Relaxed structures from a DFT study of Ta(NH)Cl4 adsorbed on N-terminated ε-TaN(10-11)

They can include metastable forms and reference structures, such as a clean host or a free molecule. Learned potentials proposed many of the starting structures, and made any amorphous part.

A slab (Cl4HN49Ta49), relaxed in rev-vdW-DF2 with the first 56 atoms held:
103
Lattice="10.7408 0 0 0 10.4199 0 0 0 25" pbc="T T F"
N 3.712 1.023 6
N 9.083 3.628 6
N 3.712 6.233 6
N 9.083 8.838 6
Ta 5.541 0 6.553
Ta 0.17 2.605 6.553
Ta 5.541 5.21 6.553
Ta 0.17 7.815 6.553
Ta 2.224 0 6.961
N 7.594 0.559 6.961
Ta 7.594 2.605 6.961
N 2.224 3.164 6.961
Ta 2.224 5.21 6.961
N 7.594 5.769 6.961
Ta 7.594 7.815 6.961
N 2.224 8.374 6.961
Ta 9.648 0 7.369
Ta 4.277 2.605 7.369
Ta 9.648 5.21 7.369
Ta 4.277 7.815 7.369
N 0.735 1.023 7.922
N 6.106 3.628 7.922
N 0.735 6.233 7.922
N 6.106 8.838 7.922
N 5.292 1.023 8.447
N 10.662 3.628 8.447
N 5.292 6.233 8.447
N 10.662 8.838 8.447
Ta 7.12 0 9
Ta 1.75 2.605 9
Ta 7.12 5.21 9
Ta 1.75 7.815 9
Ta 3.803 0 9.408
N 9.174 0.559 9.408
Ta 9.174 2.605 9.408
N 3.803 3.164 9.408
Ta 3.803 5.21 9.408
N 9.174 5.769 9.408
Ta 9.174 7.815 9.408
N 3.803 8.374 9.408
Ta 0.486 0 9.816
Ta 5.857 2.605 9.816
Ta 0.486 5.21 9.816
Ta 5.857 7.815 9.816
N 2.315 1.023 10.369
N 7.685 3.628 10.369
N 2.315 6.233 10.369
N 7.685 8.838 10.369
N 6.872 1.023 10.894
N 1.501 3.628 10.894
N 6.872 6.233 10.894
N 1.501 8.838 10.894
Ta 8.7 0 11.447
Ta 3.33 2.605 11.447
Ta 8.7 5.21 11.447
Ta 3.33 7.815 11.447
Ta 0.017 2.589 11.847
N 5.389 8.369 11.842
N 0.015 0.543 11.861
N 5.378 3.16 11.856
Ta 5.38 5.2 11.855
N 0.001 5.77 11.857
Ta 0.012 7.809 11.856
Ta 5.38 10.415 11.853
Ta 2.068 5.203 12.248
Ta 2.075 0.011 12.264
Ta 7.431 2.604 12.263
Ta 7.453 7.815 12.275
N 3.895 1.042 12.796
N 9.279 3.62 12.808
N 3.891 6.232 12.802
N 9.264 8.826 12.823
N 8.405 0.996 13.313
N 3.097 8.835 13.336
N 3.051 3.624 13.373
N 8.399 6.191 13.429
Ta 4.962 2.596 13.935
Ta 10.354 5.183 13.944
Ta 4.992 7.804 13.895
Ta 10.329 10.414 13.937
Ta 1.495 2.582 14.25
N 1.589 5.81 14.188
Ta 1.546 7.825 14.195
Ta 6.854 0.013 14.252
N 1.6 0.596 14.259
N 6.982 3.171 14.319
Ta 6.796 5.179 14.259
N 6.969 8.419 14.294
Ta 9.09 2.58 14.601
Ta 3.707 0.01 14.686
Ta 3.614 5.296 14.706
Ta 8.96 7.856 14.714
N 5.368 0.97 15.162
N 10.731 3.493 15.164
N 5.335 6.195 15.153
N 0.051 8.822 15.245
N 9.964 6.192 15.843
H 9.326 5.629 16.421
Cl 2.883 9.423 16.7
Ta 0.371 7.535 16.756
Cl 2.432 5.92 16.951
Cl 8.627 8.39 17.145
Cl 0.745 8.051 18.994

A slab (Cl4HN49Ta49), relaxed in rev-vdW-DF2 with the first 56 atoms held:
103
Lattice="10.7408 0 0 0 10.4199 0 0 0 25" pbc="T T F"
N 3.712 1.023 6
N 9.083 3.628 6
N 3.712 6.233 6
N 9.083 8.838 6
Ta 5.541 0 6.553
Ta 0.17 2.605 6.553
Ta 5.541 5.21 6.553
Ta 0.17 7.815 6.553
Ta 2.224 0 6.961
N 7.594 0.559 6.961
Ta 7.594 2.605 6.961
N 2.224 3.164 6.961
Ta 2.224 5.21 6.961
N 7.594 5.769 6.961
Ta 7.594 7.815 6.961
N 2.224 8.374 6.961
Ta 9.648 0 7.369
Ta 4.277 2.605 7.369
Ta 9.648 5.21 7.369
Ta 4.277 7.815 7.369
N 0.735 1.023 7.922
N 6.106 3.628 7.922
N 0.735 6.233 7.922
N 6.106 8.838 7.922
N 5.292 1.023 8.447
N 10.662 3.628 8.447
N 5.292 6.233 8.447
N 10.662 8.838 8.447
Ta 7.12 0 9
Ta 1.75 2.605 9
Ta 7.12 5.21 9
Ta 1.75 7.815 9
Ta 3.803 0 9.408
N 9.174 0.559 9.408
Ta 9.174 2.605 9.408
N 3.803 3.164 9.408
Ta 3.803 5.21 9.408
N 9.174 5.769 9.408
Ta 9.174 7.815 9.408
N 3.803 8.374 9.408
Ta 0.486 0 9.816
Ta 5.857 2.605 9.816
Ta 0.486 5.21 9.816
Ta 5.857 7.815 9.816
N 2.315 1.023 10.369
N 7.685 3.628 10.369
N 2.315 6.233 10.369
N 7.685 8.838 10.369
N 6.872 1.023 10.894
N 1.501 3.628 10.894
N 6.872 6.233 10.894
N 1.501 8.838 10.894
Ta 8.7 0 11.447
Ta 3.33 2.605 11.447
Ta 8.7 5.21 11.447
Ta 3.33 7.815 11.447
N 0.019 0.558 11.85
Ta 0.018 2.599 11.848
Ta 5.387 5.19 11.841
Ta 0.012 7.807 11.839
N 5.377 3.147 11.852
N 0.016 5.768 11.856
N 5.376 8.372 11.863
Ta 5.382 10.412 11.856
Ta 2.084 0.008 12.281
Ta 7.435 2.601 12.255
Ta 2.078 5.203 12.262
Ta 7.434 7.812 12.262
N 3.885 1.015 12.817
N 9.266 3.629 12.793
N 3.908 6.226 12.806
N 9.276 8.835 12.782
N 8.419 1.007 13.324
N 8.414 6.213 13.325
N 3.054 3.61 13.363
N 3.063 8.822 13.38
Ta 10.356 0.02 13.921
Ta 4.975 2.572 13.922
Ta 10.336 5.236 13.927
Ta 4.974 7.769 13.959
Ta 6.863 0.016 14.234
Ta 6.879 5.164 14.229
N 1.583 0.627 14.277
Ta 1.474 2.622 14.258
N 6.995 3.152 14.306
N 1.597 5.788 14.253
Ta 1.532 7.804 14.325
N 7.013 8.419 14.292
Ta 9.085 2.637 14.593
Ta 9.106 7.861 14.6
Ta 3.673 5.228 14.694
Ta 3.608 10.408 14.761
N 5.386 0.965 15.119
N 5.434 6.105 15.112
N 10.716 8.823 15.125
N 10.716 3.59 15.155
N 4.622 8.806 15.735
H 5.422 9.088 16.314
Ta 3.169 7.858 16.841
Cl 3.125 5.361 17.085
Cl 2.829 0.021 17.15
Cl 1.083 7.813 17.857
Cl 4.802 7.879 18.531

A slab (Cl4HN49Ta49), relaxed in rev-vdW-DF2 with the first 56 atoms held:
103
Lattice="10.7408 0 0 0 10.4199 0 0 0 25" pbc="T T F"
N 3.712 1.023 6
N 9.083 3.628 6
N 3.712 6.233 6
N 9.083 8.838 6
Ta 5.541 0 6.553
Ta 0.17 2.605 6.553
Ta 5.541 5.21 6.553
Ta 0.17 7.815 6.553
Ta 2.224 0 6.961
N 7.594 0.559 6.961
Ta 7.594 2.605 6.961
N 2.224 3.164 6.961
Ta 2.224 5.21 6.961
N 7.594 5.769 6.961
Ta 7.594 7.815 6.961
N 2.224 8.374 6.961
Ta 9.648 0 7.369
Ta 4.277 2.605 7.369
Ta 9.648 5.21 7.369
Ta 4.277 7.815 7.369
N 0.735 1.023 7.922
N 6.106 3.628 7.922
N 0.735 6.233 7.922
N 6.106 8.838 7.922
N 5.292 1.023 8.447
N 10.662 3.628 8.447
N 5.292 6.233 8.447
N 10.662 8.838 8.447
Ta 7.12 0 9
Ta 1.75 2.605 9
Ta 7.12 5.21 9
Ta 1.75 7.815 9
Ta 3.803 0 9.408
N 9.174 0.559 9.408
Ta 9.174 2.605 9.408
N 3.803 3.164 9.408
Ta 3.803 5.21 9.408
N 9.174 5.769 9.408
Ta 9.174 7.815 9.408
N 3.803 8.374 9.408
Ta 0.486 0 9.816
Ta 5.857 2.605 9.816
Ta 0.486 5.21 9.816
Ta 5.857 7.815 9.816
N 2.315 1.023 10.369
N 7.685 3.628 10.369
N 2.315 6.233 10.369
N 7.685 8.838 10.369
N 6.872 1.023 10.894
N 1.501 3.628 10.894
N 6.872 6.233 10.894
N 1.501 8.838 10.894
Ta 8.7 0 11.447
Ta 3.33 2.605 11.447
Ta 8.7 5.21 11.447
Ta 3.33 7.815 11.447
N 0.021 0.571 11.808
Ta 5.38 5.209 11.839
Ta 0.012 2.607 11.86
N 5.384 3.165 11.854
N 0.009 5.761 11.877
Ta 0.023 7.808 11.869
N 5.387 8.377 11.858
Ta 5.395 10.417 11.853
Ta 2.086 10.403 12.242
Ta 7.443 2.614 12.27
Ta 2.062 5.214 12.269
Ta 7.434 7.809 12.277
N 3.918 1.02 12.795
N 9.262 3.639 12.826
N 3.897 6.235 12.786
N 9.262 8.842 12.803
N 8.444 0.997 13.321
N 3.041 3.608 13.335
N 3.033 8.794 13.346
N 8.435 6.209 13.432
Ta 10.363 0.012 13.838
Ta 4.982 2.626 13.941
Ta 10.371 5.176 13.946
Ta 4.964 7.851 13.92
N 1.646 0.545 14.244
Ta 1.528 2.554 14.255
N 6.958 3.204 14.257
Ta 6.816 5.207 14.309
N 1.625 5.833 14.318
Ta 1.451 7.851 14.3
N 6.965 8.436 14.283
Ta 6.941 0.035 14.409
Ta 3.729 0.038 14.611
Ta 3.712 5.257 14.594
Ta 9.07 2.482 14.687
Ta 9.014 7.9 14.653
N 0.053 3.505 15.104
N 5.33 1.005 15.188
N 5.33 6.211 15.172
N 10.727 8.921 15.274
N 8.094 1.173 16.045
Cl 8.491 4.872 16.226
Ta 9.576 10.284 16.608
H 7.461 1.535 16.773
Cl 8.468 8.12 17.063
Cl 0.913 0.762 17.266
Cl 8.807 0.365 18.8

A slab (Cl4HN49Ta49), relaxed in rev-vdW-DF2 with the first 56 atoms held:
103
Lattice="10.7408 0 0 0 10.4199 0 0 0 25" pbc="T T F"
N 3.712 1.023 6
N 9.083 3.628 6
N 3.712 6.233 6
N 9.083 8.838 6
Ta 5.541 0 6.553
Ta 0.17 2.605 6.553
Ta 5.541 5.21 6.553
Ta 0.17 7.815 6.553
Ta 2.224 0 6.961
N 7.594 0.559 6.961
Ta 7.594 2.605 6.961
N 2.224 3.164 6.961
Ta 2.224 5.21 6.961
N 7.594 5.769 6.961
Ta 7.594 7.815 6.961
N 2.224 8.374 6.961
Ta 9.648 0 7.369
Ta 4.277 2.605 7.369
Ta 9.648 5.21 7.369
Ta 4.277 7.815 7.369
N 0.735 1.023 7.922
N 6.106 3.628 7.922
N 0.735 6.233 7.922
N 6.106 8.838 7.922
N 5.292 1.023 8.447
N 10.662 3.628 8.447
N 5.292 6.233 8.447
N 10.662 8.838 8.447
Ta 7.12 0 9
Ta 1.75 2.605 9
Ta 7.12 5.21 9
Ta 1.75 7.815 9
Ta 3.803 0 9.408
N 9.174 0.559 9.408
Ta 9.174 2.605 9.408
N 3.803 3.164 9.408
Ta 3.803 5.21 9.408
N 9.174 5.769 9.408
Ta 9.174 7.815 9.408
N 3.803 8.374 9.408
Ta 0.486 0 9.816
Ta 5.857 2.605 9.816
Ta 0.486 5.21 9.816
Ta 5.857 7.815 9.816
N 2.315 1.023 10.369
N 7.685 3.628 10.369
N 2.315 6.233 10.369
N 7.685 8.838 10.369
N 6.872 1.023 10.894
N 1.501 3.628 10.894
N 6.872 6.233 10.894
N 1.501 8.838 10.894
Ta 8.7 0 11.447
Ta 3.33 2.605 11.447
Ta 8.7 5.21 11.447
Ta 3.33 7.815 11.447
N 0.019 0.56 11.81
Ta 0.017 2.597 11.849
Ta 5.392 -0.001 11.853
N 5.384 3.161 11.861
Ta 5.384 5.206 11.85
N 0.005 5.767 11.87
Ta 0.017 7.808 11.878
N 5.386 8.38 11.859
Ta 2.083 10.407 12.239
Ta 7.442 2.614 12.276
Ta 2.052 5.212 12.273
Ta 7.441 7.815 12.278
N 3.915 1.021 12.799
N 9.268 3.634 12.808
N 3.892 6.237 12.794
N 9.261 8.825 12.822
N 8.431 0.989 13.299
N 3.034 3.609 13.345
N 3.026 8.799 13.34
N 8.419 6.202 13.45
Ta 10.355 10.408 13.837
Ta 10.355 5.138 13.93
Ta 4.953 7.859 13.923
Ta 4.976 2.628 13.954
N 1.641 0.534 14.235
Ta 6.797 5.219 14.242
Ta 1.512 2.543 14.262
N 6.976 3.236 14.283
N 1.615 5.846 14.313
Ta 1.465 7.87 14.302
N 6.95 8.45 14.27
Ta 6.937 0.047 14.404
Ta 3.722 0.045 14.614
Ta 3.704 5.271 14.599
Ta 9.086 2.449 14.656
Ta 8.942 7.91 14.732
N 0.023 3.46 15.133
N 5.333 1.013 15.191
N 5.33 6.217 15.166
N 10.697 8.912 15.294
N 8.112 1.226 16.043
Cl 9.745 6.026 16.195
Ta 9.61 10.355 16.606
H 7.469 1.582 16.764
Cl 8.138 8.476 17.073
Cl 1.034 0.71 17.224
Cl 8.978 0.613 18.801

A slab (Cl4HN49Ta49), relaxed in rev-vdW-DF2 with the first 56 atoms held:
103
Lattice="10.7408 0 0 0 10.4199 0 0 0 25" pbc="T T F"
N 3.712 1.023 6
N 9.083 3.628 6
N 3.712 6.233 6
N 9.083 8.838 6
Ta 5.541 0 6.553
Ta 0.17 2.605 6.553
Ta 5.541 5.21 6.553
Ta 0.17 7.815 6.553
Ta 2.224 0 6.961
N 7.594 0.559 6.961
Ta 7.594 2.605 6.961
N 2.224 3.164 6.961
Ta 2.224 5.21 6.961
N 7.594 5.769 6.961
Ta 7.594 7.815 6.961
N 2.224 8.374 6.961
Ta 9.648 0 7.369
Ta 4.277 2.605 7.369
Ta 9.648 5.21 7.369
Ta 4.277 7.815 7.369
N 0.735 1.023 7.922
N 6.106 3.628 7.922
N 0.735 6.233 7.922
N 6.106 8.838 7.922
N 5.292 1.023 8.447
N 10.662 3.628 8.447
N 5.292 6.233 8.447
N 10.662 8.838 8.447
Ta 7.12 0 9
Ta 1.75 2.605 9
Ta 7.12 5.21 9
Ta 1.75 7.815 9
Ta 3.803 0 9.408
N 9.174 0.559 9.408
Ta 9.174 2.605 9.408
N 3.803 3.164 9.408
Ta 3.803 5.21 9.408
N 9.174 5.769 9.408
Ta 9.174 7.815 9.408
N 3.803 8.374 9.408
Ta 0.486 0 9.816
Ta 5.857 2.605 9.816
Ta 0.486 5.21 9.816
Ta 5.857 7.815 9.816
N 2.315 1.023 10.369
N 7.685 3.628 10.369
N 2.315 6.233 10.369
N 7.685 8.838 10.369
N 6.872 1.023 10.894
N 1.501 3.628 10.894
N 6.872 6.233 10.894
N 1.501 8.838 10.894
Ta 8.7 0 11.447
Ta 3.33 2.605 11.447
Ta 8.7 5.21 11.447
Ta 3.33 7.815 11.447
Ta 0.012 2.597 11.839
N 0.019 5.769 11.85
Ta 0.018 7.809 11.848
Ta 5.387 10.4 11.841
N 0.016 0.558 11.856
N 5.376 3.162 11.863
Ta 5.382 5.202 11.856
N 5.377 8.357 11.852
Ta 7.434 2.602 12.262
Ta 2.084 5.218 12.282
Ta 7.435 7.811 12.255
Ta 2.078 10.413 12.263
N 3.908 1.016 12.806
N 9.276 3.625 12.782
N 3.885 6.225 12.817
N 9.266 8.838 12.793
N 8.414 1.003 13.325
N 8.418 6.217 13.324
N 3.063 3.612 13.38
N 3.054 8.819 13.364
Ta 10.337 0.027 13.927
Ta 10.356 5.231 13.921
Ta 4.975 7.782 13.922
Ta 4.974 2.559 13.959
Ta 6.862 5.226 14.234
Ta 6.879 10.374 14.229
N 1.597 0.579 14.254
Ta 1.532 2.595 14.326
N 7.013 3.209 14.292
N 1.583 5.836 14.278
Ta 1.474 7.832 14.258
N 6.995 8.362 14.306
Ta 9.107 2.652 14.6
Ta 9.085 7.847 14.592
Ta 3.673 0.018 14.694
Ta 3.608 5.197 14.76
N 5.434 0.895 15.111
N 10.716 3.614 15.125
N 5.385 6.175 15.119
N 10.716 8.8 15.155
N 4.622 3.596 15.737
H 5.421 3.881 16.315
Ta 3.167 2.651 16.842
Cl 3.126 0.155 17.087
Cl 2.83 5.232 17.151
Cl 1.078 2.602 17.853
Cl 4.798 2.672 18.534

A slab (Cl4HN49Ta49), relaxed in rev-vdW-DF2 with the first 56 atoms held:
103
Lattice="10.7408 0 0 0 10.4199 0 0 0 25" pbc="T T F"
N 3.712 1.023 6
N 9.083 3.628 6
N 3.712 6.233 6
N 9.083 8.838 6
Ta 5.541 0 6.553
Ta 0.17 2.605 6.553
Ta 5.541 5.21 6.553
Ta 0.17 7.815 6.553
Ta 2.224 0 6.961
N 7.594 0.559 6.961
Ta 7.594 2.605 6.961
N 2.224 3.164 6.961
Ta 2.224 5.21 6.961
N 7.594 5.769 6.961
Ta 7.594 7.815 6.961
N 2.224 8.374 6.961
Ta 9.648 0 7.369
Ta 4.277 2.605 7.369
Ta 9.648 5.21 7.369
Ta 4.277 7.815 7.369
N 0.735 1.023 7.922
N 6.106 3.628 7.922
N 0.735 6.233 7.922
N 6.106 8.838 7.922
N 5.292 1.023 8.447
N 10.662 3.628 8.447
N 5.292 6.233 8.447
N 10.662 8.838 8.447
Ta 7.12 0 9
Ta 1.75 2.605 9
Ta 7.12 5.21 9
Ta 1.75 7.815 9
Ta 3.803 0 9.408
N 9.174 0.559 9.408
Ta 9.174 2.605 9.408
N 3.803 3.164 9.408
Ta 3.803 5.21 9.408
N 9.174 5.769 9.408
Ta 9.174 7.815 9.408
N 3.803 8.374 9.408
Ta 0.486 0 9.816
Ta 5.857 2.605 9.816
Ta 0.486 5.21 9.816
Ta 5.857 7.815 9.816
N 2.315 1.023 10.369
N 7.685 3.628 10.369
N 2.315 6.233 10.369
N 7.685 8.838 10.369
N 6.872 1.023 10.894
N 1.501 3.628 10.894
N 6.872 6.233 10.894
N 1.501 8.838 10.894
Ta 8.7 0 11.447
Ta 3.33 2.605 11.447
Ta 8.7 5.21 11.447
Ta 3.33 7.815 11.447
N 0.019 5.764 11.842
Ta 5.388 10.403 11.847
N 0.008 0.556 11.856
Ta 0.01 2.595 11.855
N 5.372 3.165 11.856
Ta 5.382 5.203 11.856
Ta 0.009 7.81 11.853
N 5.386 8.357 11.861
Ta 7.439 2.598 12.248
Ta 2.061 -0.001 12.263
Ta 2.083 5.21 12.275
Ta 7.446 7.825 12.264
N 3.909 1.015 12.808
N 9.261 3.628 12.803
N 3.893 6.221 12.823
N 9.265 8.857 12.795
N 8.468 6.23 13.338
N 3.035 8.811 13.313
N 8.422 1.018 13.372
N 3.029 3.585 13.429
Ta 4.983 2.577 13.944
Ta 10.363 5.198 13.895
Ta 4.958 7.807 13.938
Ta 10.333 10.411 13.935
N 6.96 3.204 14.189
Ta 6.916 5.219 14.194
N 1.613 0.566 14.319
Ta 1.426 2.573 14.259
N 1.598 5.814 14.294
Ta 1.485 7.828 14.252
N 6.971 8.409 14.26
Ta 6.867 10.396 14.25
Ta 3.721 10.394 14.601
Ta 8.986 2.689 14.705
Ta 3.589 5.251 14.714
Ta 9.077 7.827 14.688
N 5.362 0.888 15.164
N 10.706 3.589 15.153
N 5.421 6.215 15.246
N 0 8.785 15.162
N 4.589 3.585 15.844
H 3.951 3.024 16.423
Cl 8.268 6.833 16.71
Ta 5.743 4.923 16.753
Cl 7.802 3.312 16.953
Cl 3.251 5.78 17.144
Cl 6.115 5.453 18.988

A slab (Cl4HN49Ta49), relaxed in rev-vdW-DF2 with the first 56 atoms held:
103
Lattice="10.7408 0 0 0 10.4199 0 0 0 25" pbc="T T F"
N 3.712 1.023 6
N 9.083 3.628 6
N 3.712 6.233 6
N 9.083 8.838 6
Ta 5.541 0 6.553
Ta 0.17 2.605 6.553
Ta 5.541 5.21 6.553
Ta 0.17 7.815 6.553
Ta 2.224 0 6.961
N 7.594 0.559 6.961
Ta 7.594 2.605 6.961
N 2.224 3.164 6.961
Ta 2.224 5.21 6.961
N 7.594 5.769 6.961
Ta 7.594 7.815 6.961
N 2.224 8.374 6.961
Ta 9.648 0 7.369
Ta 4.277 2.605 7.369
Ta 9.648 5.21 7.369
Ta 4.277 7.815 7.369
N 0.735 1.023 7.922
N 6.106 3.628 7.922
N 0.735 6.233 7.922
N 6.106 8.838 7.922
N 5.292 1.023 8.447
N 10.662 3.628 8.447
N 5.292 6.233 8.447
N 10.662 8.838 8.447
Ta 7.12 0 9
Ta 1.75 2.605 9
Ta 7.12 5.21 9
Ta 1.75 7.815 9
Ta 3.803 0 9.408
N 9.174 0.559 9.408
Ta 9.174 2.605 9.408
N 3.803 3.164 9.408
Ta 3.803 5.21 9.408
N 9.174 5.769 9.408
Ta 9.174 7.815 9.408
N 3.803 8.374 9.408
Ta 0.486 0 9.816
Ta 5.857 2.605 9.816
Ta 0.486 5.21 9.816
Ta 5.857 7.815 9.816
N 2.315 1.023 10.369
N 7.685 3.628 10.369
N 2.315 6.233 10.369
N 7.685 8.838 10.369
N 6.872 1.023 10.894
N 1.501 3.628 10.894
N 6.872 6.233 10.894
N 1.501 8.838 10.894
Ta 8.7 0 11.447
Ta 3.33 2.605 11.447
Ta 8.7 5.21 11.447
Ta 3.33 7.815 11.447
N 0.019 0.554 11.842
Ta 5.388 5.193 11.847
Ta 0.009 2.6 11.853
N 5.386 3.148 11.861
N 0.008 5.766 11.856
Ta 0.01 7.805 11.855
N 5.372 8.375 11.856
Ta 5.382 10.413 11.856
Ta 7.439 7.808 12.248
Ta 2.083 -0.001 12.275
Ta 7.446 2.616 12.264
Ta 2.061 5.209 12.263
N 3.893 1.01 12.823
N 9.265 3.647 12.796
N 3.909 6.225 12.808
N 9.262 8.838 12.802
N 8.467 1.02 13.337
N 3.035 3.6 13.313
N 8.422 6.228 13.373
N 3.029 8.795 13.43
Ta 4.959 2.598 13.937
Ta 10.333 5.201 13.935
Ta 4.984 7.788 13.944
Ta 10.363 10.409 13.895
Ta 6.916 0.009 14.194
N 6.96 8.414 14.188
N 1.599 0.604 14.294
Ta 1.484 2.618 14.252
N 6.97 3.2 14.26
Ta 6.866 5.186 14.25
N 1.613 5.776 14.319
Ta 1.425 7.784 14.259
Ta 3.72 5.185 14.601
Ta 3.59 0.041 14.714
Ta 9.076 2.615 14.687
Ta 8.986 7.9 14.705
N 5.421 1.006 15.244
N 10.739 3.574 15.162
N 5.361 6.098 15.164
N 10.706 8.8 15.153
N 4.596 8.798 15.844
H 3.96 8.234 16.424
Cl 8.254 1.616 16.706
Ta 5.743 10.139 16.755
Cl 7.804 8.525 16.951
Cl 3.255 0.571 17.145
Cl 6.112 0.229 18.995
